Relaxed structures: C2/c CaAl4O7(100) on P6322 BaAl2O4(0001)

1 cell of CaAl4O7(100) on 2 of BaAl2O4(0001), with [001] along [11-20]; the film is strained by +1.3% and −4.7% in the plane and +1.2% along its normal. The learned potential PET-MAD placed the film on the substrate, for up to three pairs of terminations. DFT then relaxed up to 6 Å on each side of the interface, with the rest of the substrate held and the rest of the film rigid, and the same atoms of each slab alone.

The interface (44 Al, 10 Ba, 6 Ca and 82 O atoms), relaxed in r2SCAN+rVV10:
142
Lattice="5.1834 0 0 0 8.9779 0 0 0 53.76" pbc="T T F"
O 2.599 1.495 7.074
O 0.008 5.984 7.074
Ba 5.179 -0.001 7.333
Ba 2.587 4.488 7.333
Al 2.592 1.497 8.804
Al 0 5.986 8.804
O 3.359 0.008 9.389
O 0.914 1.577 9.38
O 3.496 2.909 9.386
O 0.767 4.497 9.389
O 3.506 6.066 9.38
O 0.904 7.398 9.386
Al 5.182 2.993 9.863
Al 2.591 7.482 9.863
Ba 5.183 0.001 11.603
O 0 2.989 11.604
Ba 2.591 4.49 11.603
O 2.592 7.478 11.604
Al 0 2.993 13.345
Al 2.592 7.482 13.345
O 1.823 0 13.822
O 4.272 1.579 13.822
O 1.68 2.91 13.822
O 4.415 4.489 13.822
O 1.68 6.068 13.822
O 4.272 7.399 13.822
Al 2.592 1.496 14.3
Al 0 5.985 14.3
Ba 0 0 16.039
O 2.592 1.496 16.039
Ba 2.592 4.489 16.039
O 0 5.985 16.039
Al 2.592 1.496 17.778
Al 0 5.985 17.778
O 3.361 0 18.255
O 0.911 1.579 18.255
O 3.503 2.91 18.255
O 0.769 4.489 18.255
O 3.503 6.068 18.255
O 0.911 7.399 18.255
Al 0 2.993 18.733
Al 2.592 7.482 18.733
Ba 0 0 20.472
O 0 2.993 20.472
Ba 2.592 4.489 20.472
O 2.592 7.482 20.472
Al 0 2.993 22.211
Al 2.592 7.482 22.211
O 1.823 0 22.689
O 4.272 1.579 22.689
O 1.68 2.91 22.689
O 4.415 4.489 22.689
O 1.68 6.068 22.689
O 4.272 7.399 22.689
Al 2.615 1.504 23.231
Al 5.165 5.986 23.16
Ba 5.132 8.831 24.78
Ba 2.463 4.493 24.873
O 5.071 6.187 24.871
O 2.874 1.537 25.012
O 0.226 4.224 26.491
Al 4.878 5.891 26.593
Al 2.542 1.232 26.721
O 0.772 1.394 26.684
O 3.184 5.861 27.01
O 0.61 7.215 27.268
O 3.014 8.645 27.305
Al 5.179 2.813 27.385
Al 2.282 7.101 27.794
O 3.506 2.289 27.906
Ca 0.185 0.225 28.648
O 0.97 2.706 28.821
O 1.857 6.989 29.603
Al 2.635 2.301 29.689
O 4.812 5.036 29.934
O 2.124 0.664 30.039
O 4.435 7.867 30.012
Al 0.264 3.505 30.222
Al 0.289 6.533 30.385
Al 2.831 8.152 30.54
O 4.249 2.261 30.688
O 1.894 3.471 30.901
O 0.503 6.741 32.175
O 3.022 7.759 32.26
Al 4.355 1.938 32.475
Al 1.848 3.561 32.637
O 5.057 0.471 33.085
O 0.192 3.251 33.052
Al 4.598 7.784 33.138
O 2.838 2.268 33.246
Al 1.986 6.686 33.184
O 2.427 5.041 33.287
Ca 1.49 1.087 34.626
Ca 4.082 4.418 34.627
O 4.087 6.953 34.628
O 1.496 7.529 34.628
O 3.092 0.469 36.135
O 0.158 2.273 36.068
O 2.749 3.229 36.066
O 0.503 5.035 36.131
Al 0.977 6.685 36.088
Al 3.569 7.797 36.088
Al 3.766 1.959 36.704
Al 1.173 3.545 36.704
O 2.523 6.699 37.007
O 5.114 7.782 37.007
O 3.888 2.213 38.466
O 1.296 3.293 38.466
Al 2.646 6.447 38.767
Al 0.054 8.035 38.769
O 0.726 0.546 39.339
O 3.319 4.958 39.339
Al 0.249 2.196 39.383
Al 2.84 3.309 39.384
O 1.071 6.764 39.405
O 3.663 7.717 39.408
O 2.335 2.464 40.847
O 4.927 3.04 40.846
Ca 4.922 5.576 40.845
Ca 2.33 8.907 40.846
O 1.494 4.979 42.027
Al 1.899 3.349 42.289
O 3.633 6.831 42.293
O 0.985 7.735 42.341
Al 4.428 2.253 42.35
O 3.963 0.588 42.466
Al 2.039 6.413 42.77
Al 4.61 8.062 43.039
O 0.787 2.401 43.228
O 3.369 3.313 43.319
O 1.97 6.335 44.502
O 1.551 0.259 44.931
Al 1.003 1.904 44.902
O 4.582 7.639 44.923
Al 3.589 3.409 45.162
Al 1.147 7.628 45.38
O 4.629 2.053 45.57
Al 3.375 6.414 45.608
O 4.134 4.925 45.741
O 2.169 2.703 45.868
Ca 3.223 0.618 46.363
O 2.369 7.429 46.689

The strained slab of C2/c CaAl4O7(100) alone (24 Al, 6 Ca and 42 O atoms), relaxed in r2SCAN+rVV10:
72
Lattice="5.1834 0 0 0 8.9779 0 0 0 32" pbc="T T F"
O 1.411 2.549 7.055
Ca 0.633 0.358 7.324
O 1.661 7.275 7.868
O 4.858 5.077 7.987
Al 0.413 3.576 8.129
O 4.383 7.951 8.152
Al 2.637 2.359 8.362
Al 0.231 6.587 8.571
O 2.258 0.742 8.789
O 4.385 2.368 8.826
Al 2.826 8.084 8.829
O 1.819 3.657 9.233
O 0.453 6.689 10.41
O 3.041 7.591 10.502
Al 4.382 1.931 10.698
Al 1.769 3.583 10.966
O 5.032 0.432 11.278
O 2.818 2.254 11.383
O 0.174 3.166 11.441
Al 1.924 6.65 11.444
Al 4.576 7.742 11.389
O 2.33 5.017 11.696
Ca 1.486 1.087 12.889
Ca 4.077 4.418 12.89
O 4.082 6.953 12.891
O 1.491 7.529 12.89
O 0.154 2.273 14.331
O 2.744 3.229 14.329
O 3.088 0.469 14.398
O 0.498 5.035 14.394
Al 0.972 6.685 14.351
Al 3.564 7.797 14.351
Al 3.761 1.959 14.967
Al 1.169 3.545 14.967
O 2.518 6.699 15.269
O 5.109 7.782 15.27
O 3.883 2.213 16.729
O 1.291 3.293 16.729
Al 2.641 6.447 17.03
Al 0.049 8.035 17.032
O 0.722 0.546 17.602
Al 0.245 2.195 17.646
Al 2.836 3.309 17.647
O 3.315 4.958 17.602
O 1.066 6.763 17.668
O 3.658 7.717 17.671
O 2.33 2.464 19.11
O 4.922 3.04 19.109
Ca 4.917 5.576 19.108
Ca 2.325 8.907 19.109
O 1.489 4.978 20.29
Al 4.423 2.253 20.613
Al 1.894 3.349 20.552
O 3.629 6.831 20.555
O 0.981 7.735 20.604
O 3.958 0.588 20.729
Al 2.034 6.413 21.033
Al 4.605 8.062 21.302
O 0.782 2.401 21.491
O 3.365 3.313 21.582
O 1.966 6.335 22.765
O 1.546 0.259 23.194
Al 0.999 1.904 23.165
O 4.577 7.639 23.186
Al 3.584 3.409 23.425
Al 1.143 7.628 23.643
O 4.624 2.053 23.833
Al 3.37 6.414 23.871
O 4.13 4.924 24.003
O 2.165 2.703 24.131
Ca 3.218 0.618 24.626
O 2.365 7.429 24.952

The interface (44 Al, 10 Ba, 6 Ca and 82 O atoms), relaxed in r2SCAN+rVV10:
142
Lattice="5.1834 0 0 0 8.9779 0 0 0 53.76" pbc="T T F"
Al 2.585 1.495 6.788
Al 5.177 5.984 6.788
O 3.333 0.004 7.006
O 0.919 1.592 6.998
O 3.5 2.888 7.018
O 0.742 4.493 7.006
O 3.511 6.081 6.998
O 0.908 7.376 7.018
Al 5.178 2.991 7.439
Al 2.587 7.48 7.439
Ba 5.179 -0.001 9.172
O 0.004 2.99 9.188
Ba 2.587 4.488 9.172
O 2.596 7.479 9.188
Al 0 2.993 10.927
Al 2.592 7.482 10.927
O 1.823 0 11.404
O 4.272 1.579 11.404
O 1.68 2.91 11.404
O 4.415 4.489 11.404
O 1.68 6.068 11.404
O 4.272 7.399 11.404
Al 2.592 1.496 11.882
Al 0 5.985 11.882
Ba 0 0 13.621
O 2.592 1.496 13.621
Ba 2.592 4.489 13.621
O 0 5.985 13.621
Al 2.592 1.496 15.36
Al 0 5.985 15.36
O 3.361 0 15.838
O 0.911 1.579 15.838
O 3.503 2.91 15.838
O 0.769 4.489 15.838
O 3.503 6.068 15.838
O 0.911 7.399 15.838
Al 0 2.993 16.315
Al 2.592 7.482 16.315
Ba 0 0 18.054
O 0 2.993 18.054
Ba 2.592 4.489 18.054
O 2.592 7.482 18.054
Al 0 2.993 19.793
Al 2.592 7.482 19.793
O 1.823 0 20.271
O 4.272 1.579 20.271
O 1.68 2.91 20.271
O 4.415 4.489 20.271
O 1.68 6.068 20.271
O 4.272 7.399 20.271
Al 2.592 1.496 20.748
Al 0 5.985 20.748
Ba 0.028 0 22.5
O 2.537 1.335 22.477
Ba 2.607 4.574 22.465
O 0.022 6.068 22.499
Al 2.636 1.5 24.197
Al 0.052 6.067 24.256
O 3.581 2.962 24.401
O 0.802 4.525 24.647
O 3.553 6.143 24.744
O 1.005 1.657 24.788
O 0.997 7.444 24.789
O 3.435 0.093 24.858
Al 5.17 3.042 25.135
Al 2.667 7.554 25.349
Ba 2.606 4.346 26.59
O 4.91 3.002 26.854
Ba 5.174 0.401 27.04
O 2.741 7.511 27.096
O 1.96 4.812 29.112
Ca 2.666 7.106 29.18
O 1.557 0.244 29.852
O 3.621 2.314 29.985
O 4.087 8.51 30.087
Al 2.951 3.83 30.236
Al 0.704 5.058 30.396
Al 3.019 0.83 30.588
O 1.01 6.704 30.721
Al 0.439 8.327 30.814
O 4.161 4.991 30.919
O 1.524 3.774 31.295
O 2.82 0.688 32.423
O 0.231 8.784 32.506
Al 4.122 5.463 32.749
Al 1.545 3.818 33.025
O 3.453 6.959 33.31
O 0.501 5.151 33.435
Al 3.89 8.632 33.417
Al 1.351 0.731 33.469
O 3.141 4.231 33.496
O 0.971 2.372 33.715
O 4.413 0.441 34.918
Ca 4.418 2.976 34.917
Ca 1.826 6.306 34.916
O 1.821 8.842 34.917
Al 2.339 0.709 36.377
O 2.813 2.359 36.421
O 0.568 4.165 36.355
O 3.158 5.121 36.357
O 0.224 6.925 36.425
Al 4.931 8.575 36.378
Al 2.143 3.849 36.994
Al 4.734 5.435 36.994
O 0.793 0.695 37.296
O 3.386 8.59 37.297
O 2.021 4.101 38.755
O 4.612 5.181 38.756
Al 0.67 0.947 39.057
Al 3.263 8.337 39.059
O 5.181 2.436 39.629
O 2.59 6.847 39.629
O 2.246 0.63 39.695
Al 0.476 4.085 39.674
Al 3.067 5.198 39.673
O 4.837 8.655 39.698
Ca 3.578 1.818 41.135
O 3.573 4.354 41.136
O 0.981 4.93 41.137
Ca 0.987 7.465 41.136
O 1.823 2.415 42.316
O 4.866 0.563 42.582
Al 1.417 4.045 42.579
Al 4.072 5.141 42.64
O 2.331 8.637 42.631
O 4.537 6.806 42.756
Al 1.278 0.98 43.059
Al 3.89 8.31 43.328
O 2.53 4.993 43.518
O 5.13 4.081 43.609
O 1.346 1.059 44.791
Al 2.313 5.49 45.192
O 1.765 7.135 45.221
O 3.918 8.733 45.213
Al 4.911 3.985 45.452
Al 2.169 8.743 45.67
Al 5.125 0.98 45.898
O 3.871 5.341 45.86
O 4.366 2.469 46.03
O 1.147 4.691 46.158
Ca 0.093 6.776 46.653
O 0.947 8.943 46.978
